Relaxed structures from a DFT study of these cases:
- the reaction Al* + F* + H2O(g) → Al(OH)* + HF(g) at a top Al atom (originally bonded to 3 O and 3 F) on fluorinated α-Al2O3(0001), with 15.3 F per nm²
- the reaction Al(OH)* + 2 F* → Al vacancy + AlF2(OH)(g) at a top Al atom (originally bonded to 3 O and 3 F) on fluorinated α-Al2O3(0001), with 15.3 F per nm²
- the reaction Al* + 3 F* → Al vacancy + AlF3(g) at a top Al atom (originally bonded to 3 O and 3 F) on fluorinated α-Al2O3(0001), with 15.3 F per nm²
- the reaction Al* + 3 F* + H2O(g) → Al vacancy + AlF2(OH)(g) + HF(g) at a top Al atom (originally bonded to 3 O and 3 F) on fluorinated α-Al2O3(0001), with 15.3 F per nm²
- a top Al atom (originally bonded to 3 O and 3 F) carrying 1 OH (the surface has 1 F fewer) on fluorinated α-Al2O3(0001), with 15.3 F per nm²

They can include metastable forms and reference structures, such as a clean host or a free molecule. Learned potentials proposed many of the starting structures, and made any amorphous part.

A slab (Al42F41HO43), relaxed in r2SCAN+rVV10 with the first 28 atoms held:
127
Lattice="12.5758 0 0 -6.2879 10.891 0 0 0 25" pbc="T T F"
F 10.91 0.639 6
F 1.387 1.123 6.001
F 3.873 1.349 6.001
F 6.419 2.195 6.001
F 9.472 2.679 6
F -0.618 2.905 6
F 1.928 3.751 6
F 4.981 4.235 6
F 7.466 4.461 6
F -2.563 5.307 6
F 0.489 5.791 6
F 2.975 6.017 6
F 5.521 6.863 6
F -4.002 7.347 6
F -1.516 7.573 6
F 1.03 8.419 6.001
F 4.082 8.903 6
F 6.568 9.129 6
F -3.462 9.975 6
F -0.409 10.459 6
F 2.077 10.684 6
Al 5.391 1.038 6.824
Al 0.899 2.593 6.824
Al 8.984 4.149 6.824
Al 4.492 5.705 6.824
Al 0.001 7.261 6.824
Al -4.491 8.817 6.824
Al 3.594 10.373 6.824
Al 2.695 0.519 7.154
Al 10.781 2.073 7.154
Al 6.288 3.63 7.153
Al 1.798 5.185 7.153
Al -2.693 6.742 7.151
Al 5.391 8.3 7.152
Al 0.899 9.855 7.152
O 4.281 0.078 8.064
O 6.778 0.557 8.065
O 9.604 0.925 8.065
O -0.21 1.631 8.07
O 2.286 2.11 8.068
O 5.113 2.48 8.067
O 7.872 3.19 8.066
O 10.371 3.668 8.066
O 0.623 4.035 8.066
O 3.382 4.742 8.066
O 5.881 5.224 8.066
O 8.707 5.593 8.066
O -1.109 6.299 8.066
O 1.388 6.779 8.065
O 4.216 7.147 8.065
O 6.975 7.855 8.063
O -3.102 8.335 8.064
O -0.277 8.702 8.065
O 2.482 9.412 8.064
O 4.98 9.893 8.065
O -4.767 10.26 8.07
Al 8.085 1.557 8.88
Al 3.592 3.108 8.884
Al -0.895 4.666 8.88
Al 7.188 6.226 8.876
Al 2.695 7.78 8.877
Al -1.796 9.337 8.875
Al 6.287 10.89 8.894
Al 5.387 1.039 9.428
Al 0.9 2.586 9.433
Al 8.984 4.15 9.423
Al 4.491 5.703 9.423
Al 0.003 7.259 9.423
Al -4.489 8.826 9.425
Al 3.595 10.375 9.422
O 8.363 0.114 10.24
O 11.185 0.482 10.243
O 3.87 1.666 10.249
O 6.697 2.04 10.242
O 9.195 2.518 10.24
O -0.623 3.227 10.242
O 2.207 3.594 10.242
O 4.709 4.075 10.242
O 7.466 4.785 10.243
O -2.287 5.153 10.241
O 0.214 5.629 10.242
O 2.971 6.334 10.239
O 5.8 6.707 10.241
O 8.3 7.191 10.243
O -1.517 7.889 10.244
O 1.309 8.26 10.239
O 3.802 8.737 10.233
O 6.554 9.442 10.229
O -3.169 9.817 10.239
O -0.672 10.294 10.235
O 1.111 0.961 10.262
Al 5.382 8.301 11.144
Al 2.692 0.509 11.202
Al 10.776 2.076 11.161
Al 6.291 3.634 11.162
Al 1.798 5.184 11.162
Al -2.693 6.744 11.156
Al 0.909 9.853 11.158
Al 8.082 1.558 11.474
Al 3.601 3.115 11.475
Al -0.899 4.67 11.475
Al 7.187 6.228 11.469
Al 2.696 7.774 11.472
Al -1.775 9.338 11.46
Al 6.284 10.889 11.5
F 7.058 0.398 12.309
F 9.592 1.246 12.312
F -0.509 1.48 12.313
F 2.587 1.975 12.328
F 5.116 2.808 12.314
F 7.602 3.029 12.31
F -1.936 3.522 12.307
F 0.614 4.357 12.312
F 3.112 4.587 12.307
F 6.163 5.078 12.312
F 8.7 5.929 12.315
F -1.388 6.142 12.309
F 1.666 6.624 12.31
F 4.214 7.455 12.299
F 6.709 7.708 12.308
F -2.827 8.202 12.314
F -0.269 9.012 12.305
F 2.218 9.245 12.307
F 5.222 9.726 12.298
F -2.233 10.802 12.315
O -4.774 10.575 12.37
H -4.578 9.799 12.899
